Relaxed structures: P63mc InN(10-10) on P63mc GaN(11-20)

3 cells of InN(10-10) on 2 of GaN(11-20), with [0001] along [1-100]; the film is strained by −2.4% and −3.7% in the plane and +2.9% along its normal. The learned potential PET-MAD placed the film on the substrate, for up to three pairs of terminations. DFT then relaxed up to 6 Å on each side of the interface, with the rest of the substrate held and the rest of the film rigid, and the same atoms of each slab alone.

The interface (48 Ga, 48 In and 96 N atoms), relaxed in r2SCAN+rVV10:
192
Lattice="0 5.512 0 -10.3655 0 0 0 0 56" pbc="T T F"
N -7.115 0.934 6.727
N -1.933 0.934 6.727
N -9.708 4.575 6.727
N -4.525 4.575 6.727
Ga -5.309 0.725 6.955
Ga -0.126 0.725 6.955
Ga -7.901 4.783 6.953
Ga -2.718 4.783 6.953
N -9.723 1.835 8.314
N -4.54 1.835 8.314
Ga -7.774 1.857 8.275
Ga -2.591 1.857 8.275
N -7.133 3.675 8.313
Ga -5.184 3.653 8.275
N -1.95 3.675 8.313
Ga -0.002 3.653 8.275
N -7.143 0.927 9.903
Ga -5.188 0.911 9.931
N -1.96 0.927 9.903
Ga -0.005 0.911 9.931
N -9.734 4.583 9.903
Ga -7.779 4.6 9.931
N -4.551 4.583 9.903
Ga -2.597 4.6 9.931
N -9.727 1.837 11.498
Ga -7.774 1.837 11.498
N -4.544 1.837 11.498
Ga -2.592 1.837 11.498
N -7.135 3.675 11.498
Ga -5.183 3.675 11.498
N -1.953 3.675 11.498
Ga 0 3.675 11.498
N -7.135 0.919 13.089
Ga -5.183 0.919 13.089
N -1.953 0.919 13.089
Ga 0 0.919 13.089
N -9.727 4.593 13.089
Ga -7.774 4.593 13.089
N -4.544 4.593 13.089
Ga -2.592 4.593 13.089
N -9.727 1.837 14.68
Ga -7.774 1.837 14.68
N -4.544 1.837 14.68
Ga -2.592 1.837 14.68
N -7.135 3.675 14.68
Ga -5.183 3.675 14.68
N -1.953 3.675 14.68
Ga 0 3.675 14.68
N -7.135 0.919 16.271
Ga -5.183 0.919 16.271
N -1.953 0.919 16.271
Ga 0 0.919 16.271
N -9.727 4.593 16.271
Ga -7.774 4.593 16.271
N -4.544 4.593 16.271
Ga -2.592 4.593 16.271
N -9.727 1.837 17.863
Ga -7.774 1.837 17.863
N -4.544 1.837 17.863
Ga -2.592 1.837 17.863
N -7.135 3.675 17.863
Ga -5.183 3.675 17.863
N -1.953 3.675 17.863
Ga 0 3.675 17.863
N -7.125 0.896 19.411
Ga -5.173 0.913 19.444
N -1.951 0.925 19.444
Ga -7.783 4.586 19.432
Ga -0.006 0.912 19.451
N -9.738 4.583 19.468
N -4.536 4.59 19.465
Ga -2.585 4.597 19.484
Ga -7.775 1.836 20.943
N -9.725 1.819 21.047
N -4.54 1.843 21.022
Ga -2.597 1.86 21.02
N -7.127 3.659 20.986
Ga -5.167 3.68 21.07
N -1.968 3.702 21.128
Ga -0.021 3.655 21.066
N -7.093 0.847 22.5
Ga -5.147 0.915 22.615
Ga -0.034 0.879 22.643
N -1.963 0.967 22.593
Ga -7.81 4.583 22.563
N -9.756 4.565 22.658
N -4.518 4.593 22.696
Ga -2.575 4.642 22.782
Ga -7.83 1.979 23.777
N -7.189 3.641 24.063
N -9.643 1.762 24.18
N -4.617 1.861 24.19
Ga -2.618 1.881 24.191
Ga -5.315 3.659 24.225
Ga -10.187 3.639 24.334
N -1.833 3.724 24.462
N -2.129 4.088 25.931
In -5.414 0.895 26.021
N -9.356 4.209 25.993
In -9.231 0.808 26.116
N -5.424 4.287 26.05
In -2.103 0.729 26.27
In -7.378 3.65 26.752
N -7.324 1.468 26.901
In -3.841 3.52 27.197
In -0.499 3.521 27.313
N -3.857 1.403 27.36
N -0.417 1.401 27.397
In -7.326 0.828 29.047
N -7.353 4.173 28.976
N -3.872 4.16 29.238
In -3.916 0.783 29.344
N -0.441 4.164 29.317
In -0.4 0.782 29.392
N -8.967 1.421 30.322
N -5.694 1.425 30.321
In -8.987 3.569 30.28
In -5.677 3.575 30.254
N -2.167 1.411 30.373
In -2.18 3.536 30.357
In -9.067 0.797 32.376
In -5.612 0.797 32.376
In -2.157 0.797 32.376
N -9.067 4.168 32.367
N -5.612 4.168 32.367
N -2.157 4.168 32.367
N -7.34 1.413 33.477
N -3.885 1.413 33.477
N -0.429 1.413 33.477
In -7.34 3.554 33.468
In -3.885 3.554 33.468
In -0.43 3.554 33.468
In -7.34 0.797 35.532
In -3.885 0.797 35.532
In -0.429 0.797 35.532
N -7.34 4.168 35.523
N -3.885 4.168 35.523
N -0.429 4.168 35.523
N -9.067 1.413 36.633
N -5.612 1.413 36.633
N -2.157 1.413 36.633
In -9.068 3.554 36.624
In -5.612 3.554 36.624
In -2.157 3.554 36.624
In -9.067 0.797 38.688
In -5.612 0.797 38.688
In -2.157 0.797 38.688
N -9.067 4.168 38.679
N -5.612 4.168 38.679
N -2.157 4.168 38.679
N -7.34 1.413 39.789
N -3.885 1.413 39.789
N -0.429 1.413 39.789
In -7.34 3.554 39.78
In -3.885 3.554 39.78
In -0.43 3.554 39.78
In -7.34 0.797 41.844
In -3.885 0.797 41.844
In -0.429 0.797 41.844
N -7.34 4.168 41.835
N -3.885 4.168 41.835
N -0.429 4.168 41.835
N -9.067 1.413 42.946
N -5.612 1.413 42.946
N -2.157 1.413 42.946
In -9.068 3.554 42.936
In -5.612 3.554 42.936
In -2.157 3.554 42.936
In -9.068 0.811 45.01
In -5.613 0.811 45.01
In -2.158 0.811 45.01
N -9.069 4.178 44.985
N -5.614 4.178 44.985
N -2.159 4.178 44.985
In -7.341 3.535 46.035
In -3.886 3.535 46.035
In -0.431 3.535 46.035
N -7.34 1.402 46.114
N -3.885 1.402 46.114
N -0.43 1.402 46.114
N -7.341 4.185 48.126
N -3.886 4.185 48.126
N -0.431 4.185 48.126
In -7.339 0.798 48.23
In -3.884 0.798 48.23
In -0.428 0.798 48.23
In -9.069 3.362 48.978
In -5.614 3.362 48.978
In -2.159 3.362 48.978
N -9.068 1.353 49.294
N -5.612 1.353 49.294
N -2.157 1.353 49.294

The strained slab of P63mc InN(10-10) alone (48 In and 48 N atoms), relaxed in r2SCAN+rVV10:
96
Lattice="0 5.512 0 -10.3655 0 0 0 0 38.4" pbc="T T F"
N -9.074 4.145 7.564
N -5.619 4.145 7.564
N -2.164 4.145 7.564
In -9.075 0.655 7.842
In -5.619 0.655 7.842
In -2.164 0.655 7.842
In -7.346 3.592 8.627
In -3.891 3.592 8.627
In -0.436 3.592 8.627
N -7.347 1.464 8.728
N -3.892 1.464 8.728
N -0.437 1.464 8.728
N -7.347 4.191 10.747
N -3.892 4.191 10.747
N -0.436 4.191 10.747
In -7.347 0.813 10.808
In -3.892 0.813 10.808
In -0.437 0.813 10.808
In -9.074 3.598 11.845
In -5.619 3.598 11.845
In -2.164 3.598 11.845
N -9.075 1.452 11.871
N -5.619 1.452 11.871
N -2.164 1.452 11.871
In -9.074 0.831 13.92
In -5.619 0.831 13.92
In -2.163 0.831 13.92
N -9.074 4.202 13.911
N -5.619 4.202 13.911
N -2.164 4.202 13.911
N -7.346 1.447 15.021
N -3.891 1.447 15.021
N -0.436 1.447 15.021
In -7.346 3.588 15.012
In -3.891 3.588 15.012
In -0.436 3.588 15.012
In -7.346 0.831 17.076
In -3.891 0.831 17.076
In -0.436 0.831 17.076
N -7.346 4.202 17.067
N -3.891 4.202 17.067
N -0.436 4.202 17.067
N -9.074 1.447 18.177
N -5.619 1.447 18.177
N -2.163 1.447 18.177
In -9.074 3.588 18.168
In -5.619 3.588 18.168
In -2.164 3.588 18.168
In -9.074 0.831 20.232
In -5.619 0.831 20.232
In -2.163 0.831 20.232
N -9.074 4.202 20.223
N -5.619 4.202 20.223
N -2.164 4.202 20.223
N -7.346 1.447 21.333
N -3.891 1.447 21.333
N -0.436 1.447 21.333
In -7.346 3.588 21.324
In -3.891 3.588 21.324
In -0.436 3.588 21.324
In -7.346 0.831 23.388
In -3.891 0.831 23.388
In -0.436 0.831 23.388
N -7.346 4.202 23.379
N -3.891 4.202 23.379
N -0.436 4.202 23.379
N -9.074 1.447 24.489
N -5.619 1.447 24.489
N -2.163 1.447 24.489
In -9.074 3.588 24.48
In -5.619 3.588 24.48
In -2.164 3.588 24.48
N -9.075 4.212 26.529
N -5.62 4.212 26.529
N -2.165 4.212 26.529
In -9.075 0.845 26.553
In -5.619 0.845 26.553
In -2.164 0.845 26.553
In -7.348 3.569 27.579
In -3.893 3.569 27.579
In -0.438 3.569 27.579
N -7.347 1.436 27.657
N -3.892 1.436 27.657
N -0.437 1.436 27.657
N -7.348 4.219 29.67
N -3.893 4.219 29.67
N -0.438 4.219 29.67
In -7.345 0.833 29.773
In -3.89 0.833 29.773
In -0.435 0.833 29.773
In -9.076 3.396 30.522
In -5.62 3.396 30.522
In -2.165 3.396 30.522
N -9.074 1.387 30.838
N -5.619 1.387 30.838
N -2.164 1.387 30.838
